Relaxed crystal structures

NaVO3 (Pnma), relaxed in PBE:
{"group": "Pnma", "cell": {"a": 14.607, "b": 3.619, "c": 5.57}, "sites": [["Na", "4c", 0.1775, 0.25, 0.0863], ["V", "4c", 0.4133, 0.25, 0.0551], ["O", "4c", 0.0511, 0.25, 0.4961], ["O", "4c", 0.3204, 0.25, 0.8792], ["O", "4c", 0.3796, 0.25, 0.3367]]}

NaMnO4 (Cmcm), relaxed in PBE:
{"group": "Cmcm", "cell": {"a": 5.778, "b": 9.192, "c": 7.488}, "sites": [["Na", "4a", 0, 0, 0], ["Mn", "4c", 0, 0.3546, 0.25], ["O", "8f", 0, 0.2546, 0.075], ["O", "8g", 0.2294, 0.4563, 0.25]]}

Na3CuO2 (Ibam), no spin, relaxed in PBE:
{"group": "Ibam", "cell": {"a": 5.338, "b": 10.564, "c": 6.024}, "sites": [["Cu", "4c", 0, 0, 0], ["Na", "4b", 0.5, 0, 0.25], ["Na", "8g", 0, 0.2363, 0.25], ["O", "8j", 0.2505, 0.1253, 0]]}

NaBiO2 (C2/c), no spin, relaxed in PBE:
{"group": "C2/c", "cell": {"a": 7.367, "b": 7.332, "c": 5.98, "beta": 126.95}, "sites": [["Bi", "4e", 0, 0.1142, 0.25], ["Na", "4e", 0, 0.6264, 0.25], ["O", "8f", 0.2134, 0.0799, 0.7451]]}
